Relaxed structures from a DFT study of an adlayer of atomic N on Mo(111)

They can include metastable forms and reference structures, such as a clean host or a free molecule. Learned potentials proposed many of the starting structures, and made any amorphous part.

A slab (Mo84N21), relaxed in rev-vdW-DF2 with the first 42 atoms held:
105
Lattice="11.7814 0 0 -5.8907 10.203 0 0 0 25" pbc="T T F"
Mo 9.257 0.486 6
Mo 1.683 1.943 6
Mo 5.891 3.401 6
Mo -1.683 4.859 6
Mo 2.525 6.316 6
Mo 6.732 7.774 6
Mo -0.841 9.231 6
Mo 6.732 0.972 6.909
Mo -0.841 2.429 6.909
Mo 3.366 3.887 6.909
Mo 7.574 5.344 6.909
Mo 0 6.802 6.909
Mo 4.208 8.26 6.909
Mo -3.366 9.717 6.909
Mo 0 0 7.818
Mo 4.208 1.458 7.818
Mo 8.415 2.915 7.818
Mo 0.842 4.373 7.818
Mo 5.049 5.83 7.818
Mo -2.525 7.288 7.818
Mo 1.683 8.745 7.818
Mo 9.257 0.486 8.727
Mo 1.683 1.943 8.727
Mo 5.891 3.401 8.727
Mo -1.683 4.859 8.727
Mo 2.525 6.316 8.727
Mo 6.732 7.774 8.727
Mo -0.841 9.231 8.727
Mo 6.732 0.972 9.636
Mo -0.841 2.429 9.636
Mo 3.366 3.887 9.636
Mo 7.574 5.344 9.636
Mo 0 6.802 9.636
Mo 4.208 8.26 9.636
Mo -3.366 9.717 9.636
Mo 0 0 10.545
Mo 4.208 1.458 10.545
Mo 8.415 2.915 10.545
Mo 0.842 4.373 10.545
Mo 5.049 5.83 10.545
Mo -2.525 7.288 10.545
Mo 1.683 8.745 10.545
Mo 6.744 7.795 11.384
Mo 9.251 0.468 11.52
Mo 1.658 1.936 11.455
Mo 5.895 3.407 11.476
Mo -1.665 4.862 11.476
Mo 2.513 6.338 11.497
Mo -0.833 9.216 11.473
Mo -0.844 2.408 12.252
Mo 7.63 5.314 12.332
Mo -3.341 9.708 12.347
Mo 6.744 0.987 12.372
Mo 3.26 3.905 12.431
Mo 0.017 6.811 12.369
Mo 4.18 8.272 12.466
Mo 4.142 1.435 13.213
Mo 5.142 5.877 13.212
Mo 8.378 2.926 13.329
Mo -5.848 10.178 13.338
Mo 0.766 4.417 13.431
Mo -2.474 7.279 13.382
Mo 1.64 8.755 13.392
Mo 6.846 7.735 13.89
N 3.835 4.709 14.23
Mo -1.651 4.818 14.223
Mo -0.867 9.447 14.211
Mo 1.814 1.786 14.292
Mo 2.533 6.292 14.309
Mo 9.282 0.394 14.429
Mo 5.384 3.403 14.388
Mo -0.707 2.397 14.779
Mo 6.699 1.185 15.018
N 7.214 3.169 15.065
Mo 7.528 5.181 15.053
N 5.973 6.423 15.195
Mo -0.075 6.831 15.203
N 1.604 7.872 15.226
N -1.795 7.978 15.207
N 6.315 9.203 15.192
Mo 4.523 7.941 15.36
Mo 2.694 3.735 15.64
Mo -3.468 9.177 15.695
Mo 8.948 2.792 16.083
N 3.921 9.566 16.123
N -0.236 10.072 16.102
N 2.024 0.919 16.164
N 3.541 6.556 16.18
N 4.565 3.259 16.293
N -2.585 4.723 16.27
N 8.244 1.036 16.382
Mo -2.454 6.686 16.534
Mo 4.087 1.254 16.608
Mo 0.021 4.331 16.638
Mo 5.024 5.241 16.634
Mo -0.038 0.354 16.702
Mo 1.674 9.374 16.711
N -0.785 2.466 16.776
N -0.543 6.182 17.015
N 1.714 4.111 17.206
N -3.572 8.096 17.179
N 5.668 5.489 18.142
N 4.11 1.136 18.259
N 1.648 9.063 18.34
N 5.919 10.067 18.28

A slab (Mo84N21), relaxed in rev-vdW-DF2 with the first 42 atoms held:
105
Lattice="11.7814 0 0 -5.8907 10.203 0 0 0 25" pbc="T T F"
Mo 9.257 0.486 6
Mo 1.683 1.943 6
Mo 5.891 3.401 6
Mo -1.683 4.859 6
Mo 2.525 6.316 6
Mo 6.732 7.774 6
Mo -0.841 9.231 6
Mo 6.732 0.972 6.909
Mo -0.841 2.429 6.909
Mo 3.366 3.887 6.909
Mo 7.574 5.344 6.909
Mo 0 6.802 6.909
Mo 4.208 8.26 6.909
Mo -3.366 9.717 6.909
Mo 0 0 7.818
Mo 4.208 1.458 7.818
Mo 8.415 2.915 7.818
Mo 0.842 4.373 7.818
Mo 5.049 5.83 7.818
Mo -2.525 7.288 7.818
Mo 1.683 8.745 7.818
Mo 9.257 0.486 8.727
Mo 1.683 1.943 8.727
Mo 5.891 3.401 8.727
Mo -1.683 4.859 8.727
Mo 2.525 6.316 8.727
Mo 6.732 7.774 8.727
Mo -0.841 9.231 8.727
Mo 6.732 0.972 9.636
Mo -0.841 2.429 9.636
Mo 3.366 3.887 9.636
Mo 7.574 5.344 9.636
Mo 0 6.802 9.636
Mo 4.208 8.26 9.636
Mo -3.366 9.717 9.636
Mo 0 0 10.545
Mo 4.208 1.458 10.545
Mo 8.415 2.915 10.545
Mo 0.842 4.373 10.545
Mo 5.049 5.83 10.545
Mo -2.525 7.288 10.545
Mo 1.683 8.745 10.545
Mo 5.9 3.402 11.441
Mo -0.84 9.211 11.405
Mo 9.272 0.503 11.463
Mo 1.658 1.964 11.481
Mo -1.658 4.874 11.506
Mo 2.503 6.353 11.473
Mo 6.733 7.745 11.462
Mo 6.761 0.944 12.336
Mo 4.218 8.278 12.303
Mo -3.422 9.696 12.345
Mo -0.818 2.468 12.394
Mo 3.319 3.912 12.367
Mo 7.602 5.259 12.428
Mo 0.012 6.831 12.465
Mo 4.142 1.453 13.204
Mo 0.918 4.462 13.335
Mo 4.948 5.825 13.34
Mo -2.498 7.234 13.335
Mo -0.017 0.054 13.355
Mo 8.472 2.897 13.356
Mo 1.674 8.805 13.369
Mo 5.759 3.239 13.962
Mo -0.931 9.405 13.998
Mo 9.261 0.498 14.202
Mo 1.785 1.938 14.227
Mo 6.727 7.55 14.16
Mo 2.494 6.513 14.25
Mo -1.648 4.933 14.398
Mo 4.372 8.416 14.919
Mo -3.551 9.49 14.996
Mo 6.789 0.926 15.088
Mo -0.61 2.656 15.116
N 7.357 2.882 15.19
Mo 3.393 4.001 15.23
N 5.26 4.838 15.157
Mo 7.341 4.982 15.179
N -2.109 8.121 15.199
N 6.213 9.27 15.244
N 1.239 3.62 15.286
Mo -0.029 7.711 15.655
Mo 4.076 1.286 16.005
N -0.779 5.971 16.024
N -0.36 9.896 15.982
N 2.128 0.951 16.127
N 2.934 5.742 16.122
N 6.968 6.739 16.063
N 8.433 0.602 16.23
N 9.006 4.642 16.215
Mo 2.411 8.857 16.455
Mo -2.725 6.689 16.644
N 4.047 2.912 16.738
Mo 1.022 5.203 16.658
Mo 4.972 6.211 16.733
Mo 0.302 0.439 16.791
N -1.111 1.927 16.784
Mo 8.713 2.654 16.809
N 4.097 8.121 16.887
N 1.145 7.551 17.11
N 0.948 4.617 18.206
N 8.069 2.719 18.332
N 5.169 5.604 18.256
N -2.593 7.04 18.258
N -5.422 9.978 18.298

A slab (Mo84N22), relaxed in rev-vdW-DF2 with the first 42 atoms held:
106
Lattice="11.7814 0 0 -5.8907 10.203 0 0 0 25" pbc="T T F"
Mo 9.257 0.486 6
Mo 1.683 1.943 6
Mo 5.891 3.401 6
Mo -1.683 4.859 6
Mo 2.525 6.316 6
Mo 6.732 7.774 6
Mo -0.841 9.231 6
Mo 6.732 0.972 6.909
Mo -0.841 2.429 6.909
Mo 3.366 3.887 6.909
Mo 7.574 5.344 6.909
Mo 0 6.802 6.909
Mo 4.208 8.26 6.909
Mo -3.366 9.717 6.909
Mo 0 0 7.818
Mo 4.208 1.458 7.818
Mo 8.415 2.915 7.818
Mo 0.842 4.373 7.818
Mo 5.049 5.83 7.818
Mo -2.525 7.288 7.818
Mo 1.683 8.745 7.818
Mo 9.257 0.486 8.727
Mo 1.683 1.943 8.727
Mo 5.891 3.401 8.727
Mo -1.683 4.859 8.727
Mo 2.525 6.316 8.727
Mo 6.732 7.774 8.727
Mo -0.841 9.231 8.727
Mo 6.732 0.972 9.636
Mo -0.841 2.429 9.636
Mo 3.366 3.887 9.636
Mo 7.574 5.344 9.636
Mo 0 6.802 9.636
Mo 4.208 8.26 9.636
Mo -3.366 9.717 9.636
Mo 0 0 10.545
Mo 4.208 1.458 10.545
Mo 8.415 2.915 10.545
Mo 0.842 4.373 10.545
Mo 5.049 5.83 10.545
Mo -2.525 7.288 10.545
Mo 1.683 8.745 10.545
Mo 9.27 0.501 11.448
Mo 5.9 3.407 11.448
Mo -0.841 9.207 11.416
Mo 1.666 1.945 11.472
Mo -1.67 4.879 11.51
Mo 2.496 6.343 11.473
Mo 6.724 7.747 11.482
Mo 6.771 0.966 12.335
Mo 4.193 8.271 12.34
Mo -0.807 2.472 12.36
Mo 3.325 3.902 12.354
Mo 7.606 5.281 12.45
Mo 0.002 6.818 12.441
Mo -3.41 9.667 12.352
Mo 4.16 1.428 13.209
Mo 0.896 4.421 13.303
Mo -2.505 7.245 13.346
Mo 1.661 8.829 13.341
Mo 11.767 0.018 13.351
Mo 8.491 2.942 13.37
Mo 4.919 5.818 13.354
Mo 5.761 3.238 13.971
Mo -0.902 9.39 14.048
Mo 9.315 0.644 14.15
Mo 1.786 1.863 14.183
Mo 2.467 6.458 14.243
Mo 6.634 7.544 14.211
Mo -1.604 4.988 14.475
Mo 4.203 8.56 15.027
Mo -3.592 9.42 15.012
Mo 6.795 0.945 15.085
Mo -0.644 2.655 15.108
N 7.373 2.893 15.199
N 1.256 3.509 15.213
Mo 3.37 3.982 15.207
N 5.235 4.826 15.155
Mo 7.332 4.995 15.211
N -2.056 8.14 15.218
N 2.092 8.199 15.254
N 6.121 9.267 15.252
Mo 4.006 1.301 16.018
Mo 0.105 7.919 16.01
N -0.432 10.036 16.018
N 8.499 0.564 16.116
N 2.094 0.896 16.13
N 2.824 5.691 16.129
N -0.717 6.164 16.105
N 6.881 6.715 16.091
N 9.013 4.701 16.255
Mo 0.898 5.01 16.526
Mo -2.755 6.787 16.626
Mo 4.861 6.159 16.748
Mo 0.259 0.431 16.8
N -1.097 1.963 16.802
Mo 8.725 2.689 16.796
N 4.012 2.913 16.756
N 4.047 8.045 17.054
Mo 2.475 9.025 17.073
N 0.91 8.161 17.682
N 0.823 4.476 18.093
N 5.09 5.504 18.249
N -2.607 7.232 18.219
N 8.051 2.652 18.31
N -5.52 9.946 18.304

A slab (Mo84N22), relaxed in rev-vdW-DF2 with the first 42 atoms held:
106
Lattice="11.7814 0 0 -5.8907 10.203 0 0 0 25" pbc="T T F"
Mo 9.257 0.486 6
Mo 1.683 1.943 6
Mo 5.891 3.401 6
Mo -1.683 4.859 6
Mo 2.525 6.316 6
Mo 6.732 7.774 6
Mo -0.841 9.231 6
Mo 6.732 0.972 6.909
Mo -0.841 2.429 6.909
Mo 3.366 3.887 6.909
Mo 7.574 5.344 6.909
Mo 0 6.802 6.909
Mo 4.208 8.26 6.909
Mo -3.366 9.717 6.909
Mo 0 0 7.818
Mo 4.208 1.458 7.818
Mo 8.415 2.915 7.818
Mo 0.842 4.373 7.818
Mo 5.049 5.83 7.818
Mo -2.525 7.288 7.818
Mo 1.683 8.745 7.818
Mo 9.257 0.486 8.727
Mo 1.683 1.943 8.727
Mo 5.891 3.401 8.727
Mo -1.683 4.859 8.727
Mo 2.525 6.316 8.727
Mo 6.732 7.774 8.727
Mo -0.841 9.231 8.727
Mo 6.732 0.972 9.636
Mo -0.841 2.429 9.636
Mo 3.366 3.887 9.636
Mo 7.574 5.344 9.636
Mo 0 6.802 9.636
Mo 4.208 8.26 9.636
Mo -3.366 9.717 9.636
Mo 0 0 10.545
Mo 4.208 1.458 10.545
Mo 8.415 2.915 10.545
Mo 0.842 4.373 10.545
Mo 5.049 5.83 10.545
Mo -2.525 7.288 10.545
Mo 1.683 8.745 10.545
Mo 9.296 0.516 11.448
Mo -1.698 4.852 11.441
Mo 6.76 7.775 11.425
Mo 1.687 1.936 11.468
Mo 5.832 3.4 11.508
Mo 2.52 6.35 11.452
Mo -0.834 9.215 11.513
Mo -0.873 2.417 12.302
Mo 0.001 6.756 12.326
Mo 6.712 1.004 12.393
Mo 7.588 5.279 12.359
Mo 4.271 8.304 12.412
Mo -3.321 9.711 12.377
Mo 3.301 3.901 12.455
Mo 0.732 4.387 13.223
Mo 5.062 5.87 13.224
Mo 1.804 8.864 13.189
Mo 0.107 0.03 13.316
Mo 4.109 1.374 13.347
Mo 8.246 2.881 13.322
Mo -2.427 7.198 13.383
Mo 6.934 7.724 13.956
Mo 2.381 6.432 14.193
Mo -0.601 9.078 14.223
Mo 9.272 0.517 14.322
Mo 1.66 1.968 14.321
Mo -1.783 4.696 14.255
N 3.615 4.856 14.282
Mo 4.999 3.484 14.763
Mo -0.826 2.433 14.907
N 1.028 7.916 14.872
N 6.978 3.098 15.043
Mo 6.413 1.151 15.091
Mo 7.249 5.104 15.071
Mo 4.601 8.196 15.112
N 4.436 0.415 15.211
N 5.788 6.491 15.164
N -1.741 7.84 15.235
N -5.351 9.284 15.166
Mo -0.178 6.369 15.368
Mo -3.339 9.403 15.645
Mo 2.136 4.126 15.77
N 8.07 0.812 16.049
N 8.999 4.647 16.071
N 3.209 7.111 16.053
N 4.042 9.74 16.14
N 1.861 1.067 16.214
Mo -2.68 6.668 16.435
Mo 2.027 8.98 16.385
N 4.048 3.709 16.512
Mo 8.373 2.769 16.635
Mo 3.77 1.701 16.697
Mo 4.587 5.691 16.675
Mo -0.089 0.371 16.787
N -1.166 2.343 16.839
Mo -0.349 4.18 17.105
N -3.463 8.329 17.103
N -0.947 6.023 17.179
N 1.382 4.064 17.532
N 1.354 8.79 17.889
N 7.723 2.922 18.15
N 4.258 1.211 18.208
N 5.213 6.01 18.169
N 5.933 10.067 18.351

A slab (Mo84N22), relaxed in rev-vdW-DF2 with the first 42 atoms held:
106
Lattice="11.7814 0 0 -5.8907 10.203 0 0 0 25" pbc="T T F"
Mo 9.257 0.486 6
Mo 1.683 1.943 6
Mo 5.891 3.401 6
Mo -1.683 4.859 6
Mo 2.525 6.316 6
Mo 6.732 7.774 6
Mo -0.841 9.231 6
Mo 6.732 0.972 6.909
Mo -0.841 2.429 6.909
Mo 3.366 3.887 6.909
Mo 7.574 5.344 6.909
Mo 0 6.802 6.909
Mo 4.208 8.26 6.909
Mo -3.366 9.717 6.909
Mo 0 0 7.818
Mo 4.208 1.458 7.818
Mo 8.415 2.915 7.818
Mo 0.842 4.373 7.818
Mo 5.049 5.83 7.818
Mo -2.525 7.288 7.818
Mo 1.683 8.745 7.818
Mo 9.257 0.486 8.727
Mo 1.683 1.943 8.727
Mo 5.891 3.401 8.727
Mo -1.683 4.859 8.727
Mo 2.525 6.316 8.727
Mo 6.732 7.774 8.727
Mo -0.841 9.231 8.727
Mo 6.732 0.972 9.636
Mo -0.841 2.429 9.636
Mo 3.366 3.887 9.636
Mo 7.574 5.344 9.636
Mo 0 6.802 9.636
Mo 4.208 8.26 9.636
Mo -3.366 9.717 9.636
Mo 0 0 10.545
Mo 4.208 1.458 10.545
Mo 8.415 2.915 10.545
Mo 0.842 4.373 10.545
Mo 5.049 5.83 10.545
Mo -2.525 7.288 10.545
Mo 1.683 8.745 10.545
Mo 9.27 0.501 11.449
Mo 5.9 3.407 11.448
Mo -0.84 9.207 11.416
Mo 1.666 1.945 11.472
Mo -1.67 4.879 11.509
Mo 2.496 6.343 11.473
Mo 6.724 7.747 11.482
Mo 6.771 0.966 12.335
Mo 4.194 8.271 12.34
Mo -0.807 2.472 12.361
Mo 3.325 3.902 12.354
Mo 7.606 5.28 12.449
Mo 0.003 6.818 12.441
Mo -3.41 9.667 12.352
Mo 4.16 1.428 13.209
Mo 0.897 4.421 13.303
Mo -2.505 7.244 13.346
Mo 1.661 8.829 13.341
Mo 11.768 0.018 13.351
Mo 8.491 2.942 13.37
Mo 4.92 5.818 13.353
Mo 5.761 3.238 13.971
Mo -0.901 9.391 14.047
Mo 9.315 0.643 14.151
Mo 1.786 1.863 14.183
Mo 2.469 6.457 14.243
Mo 6.635 7.544 14.211
Mo -1.603 4.987 14.473
Mo 4.203 8.559 15.026
Mo -3.592 9.42 15.013
Mo 6.795 0.944 15.084
Mo -0.644 2.654 15.107
N 7.373 2.892 15.199
N 1.257 3.509 15.212
Mo 3.372 3.981 15.207
N 5.236 4.825 15.155
Mo 7.333 4.995 15.209
N -2.056 8.14 15.218
N 2.092 8.198 15.254
N 6.122 9.267 15.252
Mo 4.007 1.301 16.018
Mo 0.106 7.919 16.009
N -0.432 10.035 16.018
N 8.499 0.563 16.117
N 2.094 0.898 16.129
N 2.826 5.69 16.131
N -0.715 6.162 16.105
N 6.884 6.714 16.09
N 9.014 4.699 16.254
Mo 0.901 5.009 16.526
Mo -2.752 6.784 16.626
Mo 4.863 6.159 16.748
Mo 0.26 0.431 16.8
N -1.096 1.962 16.801
Mo 8.727 2.688 16.795
N 4.014 2.913 16.756
N 4.049 8.046 17.053
Mo 2.475 9.024 17.073
N 0.909 8.162 17.681
N 0.827 4.474 18.093
N 5.093 5.504 18.248
N -2.605 7.227 18.22
N 8.054 2.652 18.31
N -5.518 9.946 18.304

A slab (Mo84N22), relaxed in rev-vdW-DF2 with the first 42 atoms held:
106
Lattice="11.7814 0 0 -5.8907 10.203 0 0 0 25" pbc="T T F"
Mo 9.257 0.486 6
Mo 1.683 1.943 6
Mo 5.891 3.401 6
Mo -1.683 4.859 6
Mo 2.525 6.316 6
Mo 6.732 7.774 6
Mo -0.841 9.231 6
Mo 6.732 0.972 6.909
Mo -0.841 2.429 6.909
Mo 3.366 3.887 6.909
Mo 7.574 5.344 6.909
Mo 0 6.802 6.909
Mo 4.208 8.26 6.909
Mo -3.366 9.717 6.909
Mo 0 0 7.818
Mo 4.208 1.458 7.818
Mo 8.415 2.915 7.818
Mo 0.842 4.373 7.818
Mo 5.049 5.83 7.818
Mo -2.525 7.288 7.818
Mo 1.683 8.745 7.818
Mo 9.257 0.486 8.727
Mo 1.683 1.943 8.727
Mo 5.891 3.401 8.727
Mo -1.683 4.859 8.727
Mo 2.525 6.316 8.727
Mo 6.732 7.774 8.727
Mo -0.841 9.231 8.727
Mo 6.732 0.972 9.636
Mo -0.841 2.429 9.636
Mo 3.366 3.887 9.636
Mo 7.574 5.344 9.636
Mo 0 6.802 9.636
Mo 4.208 8.26 9.636
Mo -3.366 9.717 9.636
Mo 0 0 10.545
Mo 4.208 1.458 10.545
Mo 8.415 2.915 10.545
Mo 0.842 4.373 10.545
Mo 5.049 5.83 10.545
Mo -2.525 7.288 10.545
Mo 1.683 8.745 10.545
Mo 1.647 1.944 11.449
Mo 5.894 3.403 11.436
Mo -0.835 9.225 11.411
Mo 9.277 0.492 11.535
Mo -1.677 4.878 11.538
Mo 2.499 6.37 11.468
Mo 6.721 7.749 11.479
Mo 6.796 0.985 12.336
Mo 3.326 3.915 12.329
Mo 4.206 8.273 12.35
Mo -3.399 9.673 12.329
Mo -0.83 2.446 12.419
Mo 7.588 5.273 12.429
Mo 0.002 6.836 12.436
Mo 4.129 1.46 13.179
Mo 0.936 4.462 13.25
Mo 4.918 5.831 13.334
Mo -2.532 7.276 13.278
Mo -5.863 10.187 13.344
Mo 8.47 2.926 13.369
Mo 1.689 8.879 13.374
Mo 5.743 3.244 13.961
Mo -0.914 9.457 14.024
Mo 1.786 1.873 14.152
Mo 2.471 6.479 14.244
Mo 6.696 7.564 14.229
Mo -1.656 5.087 14.638
Mo 9.443 0.774 14.657
Mo -0.576 2.919 15.02
N -1.904 8.057 15.024
Mo 4.197 8.601 15.049
Mo 6.728 0.961 15.096
N 5.201 4.83 15.138
Mo 7.24 4.998 15.14
N 7.346 2.913 15.232
N 1.294 3.578 15.159
Mo 3.348 4.001 15.183
N 6.156 9.253 15.233
N 2.091 8.203 15.279
Mo -3.52 9.406 15.256
N 2.008 1.032 16.039
Mo 3.969 1.358 16.006
Mo 0.115 7.932 16.007
N -0.485 10.034 16.006
N 2.791 5.69 16.124
N 6.754 6.685 16.121
N -0.786 6.238 16.226
N 8.199 0.423 16.318
N 10.31 1.751 16.32
N 8.852 4.886 16.346
Mo -2.961 6.991 16.326
Mo 0.83 5.045 16.536
Mo 0.114 0.522 16.64
Mo 8.731 2.93 16.778
N 3.943 2.953 16.781
Mo 4.808 6.133 16.785
N 4.103 8.007 17.049
N -3.232 8.643 17.076
Mo 2.473 8.943 17.153
N 0.868 8.145 17.715
N 0.721 4.45 18.081
N 0.077 0.044 18.228
N 5.011 5.48 18.295
N 8.268 2.805 18.366

A slab (Mo84N23), relaxed in rev-vdW-DF2 with the first 42 atoms held:
107
Lattice="11.7814 0 0 -5.8907 10.203 0 0 0 25" pbc="T T F"
Mo 9.257 0.486 6
Mo 1.683 1.943 6
Mo 5.891 3.401 6
Mo -1.683 4.859 6
Mo 2.525 6.316 6
Mo 6.732 7.774 6
Mo -0.841 9.231 6
Mo 6.732 0.972 6.909
Mo -0.841 2.429 6.909
Mo 3.366 3.887 6.909
Mo 7.574 5.344 6.909
Mo 0 6.802 6.909
Mo 4.208 8.26 6.909
Mo -3.366 9.717 6.909
Mo 0 0 7.818
Mo 4.208 1.458 7.818
Mo 8.415 2.915 7.818
Mo 0.842 4.373 7.818
Mo 5.049 5.83 7.818
Mo -2.525 7.288 7.818
Mo 1.683 8.745 7.818
Mo 9.257 0.486 8.727
Mo 1.683 1.943 8.727
Mo 5.891 3.401 8.727
Mo -1.683 4.859 8.727
Mo 2.525 6.316 8.727
Mo 6.732 7.774 8.727
Mo -0.841 9.231 8.727
Mo 6.732 0.972 9.636
Mo -0.841 2.429 9.636
Mo 3.366 3.887 9.636
Mo 7.574 5.344 9.636
Mo 0 6.802 9.636
Mo 4.208 8.26 9.636
Mo -3.366 9.717 9.636
Mo 0 0 10.545
Mo 4.208 1.458 10.545
Mo 8.415 2.915 10.545
Mo 0.842 4.373 10.545
Mo 5.049 5.83 10.545
Mo -2.525 7.288 10.545
Mo 1.683 8.745 10.545
Mo 5.893 3.406 11.398
Mo -0.851 9.215 11.417
Mo 9.262 0.503 11.469
Mo 1.674 1.94 11.479
Mo -1.659 4.874 11.514
Mo 2.493 6.346 11.476
Mo 6.722 7.754 11.471
Mo 4.184 8.281 12.335
Mo 6.756 0.981 12.358
Mo -0.792 2.463 12.384
Mo 3.345 3.9 12.352
Mo 7.621 5.293 12.429
Mo 0.011 6.817 12.444
Mo -3.411 9.647 12.364
Mo 4.157 1.402 13.262
Mo 0.912 4.4 13.308
Mo 4.926 5.844 13.344
Mo -2.521 7.232 13.346
Mo 11.762 0.011 13.354
Mo 8.512 2.942 13.37
Mo 1.651 8.83 13.35
Mo 5.841 3.344 13.904
Mo -0.913 9.329 14.055
Mo 9.263 0.64 14.204
Mo 1.765 1.784 14.239
Mo 6.632 7.571 14.173
Mo 2.48 6.437 14.254
Mo -1.572 4.977 14.475
Mo 4.191 8.552 15.023
Mo 6.625 1.059 15.122
N 4.728 2.195 15.147
Mo -0.639 2.675 15.125
Mo 3.391 3.907 15.072
Mo -3.572 9.407 15.083
N 7.409 2.963 15.179
N 1.295 3.471 15.2
N 5.268 4.86 15.158
Mo 7.388 5.046 15.213
N -2.075 8.068 15.212
N 2.111 8.187 15.25
N 6.121 9.257 15.239
Mo 0.16 7.847 15.946
N -0.42 9.882 15.994
N 8.325 0.559 16.087
N 2.879 5.576 16.074
N -0.675 6.112 16.121
N 6.949 6.77 16.086
N 2.022 0.91 16.193
N 9.053 4.677 16.267
Mo 0.944 4.951 16.529
Mo 4.008 1.027 16.601
Mo 4.927 6.168 16.739
Mo -2.683 6.734 16.687
Mo 0.19 0.393 16.81
N 10.617 1.908 16.781
Mo 8.701 2.669 16.799
N 4.056 8.013 17.037
Mo 2.477 9.013 17.103
N 0.996 8.058 17.655
N 0.881 4.411 18.095
N 4.299 1.447 18.182
N 5.14 5.453 18.216
N 8.024 2.653 18.313
N -2.528 7.155 18.285
N -5.587 9.906 18.314

A slab (Mo84N23), relaxed in rev-vdW-DF2 with the first 42 atoms held:
107
Lattice="11.7814 0 0 -5.8907 10.203 0 0 0 25" pbc="T T F"
Mo 9.257 0.486 6
Mo 1.683 1.943 6
Mo 5.891 3.401 6
Mo -1.683 4.859 6
Mo 2.525 6.316 6
Mo 6.732 7.774 6
Mo -0.841 9.231 6
Mo 6.732 0.972 6.909
Mo -0.841 2.429 6.909
Mo 3.366 3.887 6.909
Mo 7.574 5.344 6.909
Mo 0 6.802 6.909
Mo 4.208 8.26 6.909
Mo -3.366 9.717 6.909
Mo 0 0 7.818
Mo 4.208 1.458 7.818
Mo 8.415 2.915 7.818
Mo 0.842 4.373 7.818
Mo 5.049 5.83 7.818
Mo -2.525 7.288 7.818
Mo 1.683 8.745 7.818
Mo 9.257 0.486 8.727
Mo 1.683 1.943 8.727
Mo 5.891 3.401 8.727
Mo -1.683 4.859 8.727
Mo 2.525 6.316 8.727
Mo 6.732 7.774 8.727
Mo -0.841 9.231 8.727
Mo 6.732 0.972 9.636
Mo -0.841 2.429 9.636
Mo 3.366 3.887 9.636
Mo 7.574 5.344 9.636
Mo 0 6.802 9.636
Mo 4.208 8.26 9.636
Mo -3.366 9.717 9.636
Mo 0 0 10.545
Mo 4.208 1.458 10.545
Mo 8.415 2.915 10.545
Mo 0.842 4.373 10.545
Mo 5.049 5.83 10.545
Mo -2.525 7.288 10.545
Mo 1.683 8.745 10.545
Mo 5.895 3.401 11.401
Mo -0.841 9.223 11.413
Mo 9.252 0.5 11.537
Mo 1.662 1.942 11.47
Mo -1.663 4.874 11.532
Mo 2.493 6.36 11.465
Mo 6.72 7.752 11.459
Mo 3.354 3.902 12.338
Mo 4.178 8.274 12.332
Mo -3.412 9.662 12.338
Mo 6.775 0.988 12.381
Mo -0.823 2.45 12.425
Mo 7.619 5.294 12.415
Mo 0.006 6.825 12.447
Mo 11.739 0.009 13.314
Mo 4.141 1.406 13.253
Mo 0.945 4.445 13.262
Mo 4.924 5.838 13.319
Mo -2.536 7.25 13.309
Mo 8.488 2.943 13.371
Mo 1.668 8.861 13.376
Mo 5.848 3.345 13.916
Mo -0.919 9.343 14.05
Mo 1.77 1.81 14.223
Mo 2.484 6.449 14.243
Mo 6.613 7.575 14.152
Mo -1.605 5.069 14.588
Mo 9.322 0.787 14.7
Mo -0.574 2.859 14.998
Mo 4.159 8.618 15.021
Mo -3.603 9.44 15.028
N 4.714 2.196 15.147
Mo 3.383 3.913 15.054
N 5.246 4.865 15.139
Mo 6.551 1.065 15.169
N 7.411 2.982 15.235
N 1.325 3.534 15.167
Mo 7.325 5.093 15.173
N -2.105 8.102 15.15
N 6.114 9.249 15.177
N 2.088 8.167 15.273
Mo 0.144 7.9 15.989
N -0.509 9.885 16.007
N 1.937 0.926 16.133
N 2.859 5.571 16.058
N 6.867 6.795 16.082
N -0.72 6.197 16.167
N 8.053 0.404 16.281
N 10.275 1.721 16.336
N 8.935 4.903 16.331
Mo 0.892 4.987 16.527
Mo 0.029 0.439 16.65
Mo 3.907 1.047 16.589
Mo 4.885 6.155 16.741
Mo -2.788 6.94 16.672
Mo 8.763 2.965 16.795
N 4.09 7.971 16.998
Mo 2.474 8.946 17.173
N 0.955 8.05 17.712
N 0.774 4.379 18.065
N 4.152 1.486 18.171
N 5.084 5.437 18.222
N -2.565 7.504 18.22
N 5.887 10.089 18.215
N 8.258 2.839 18.369
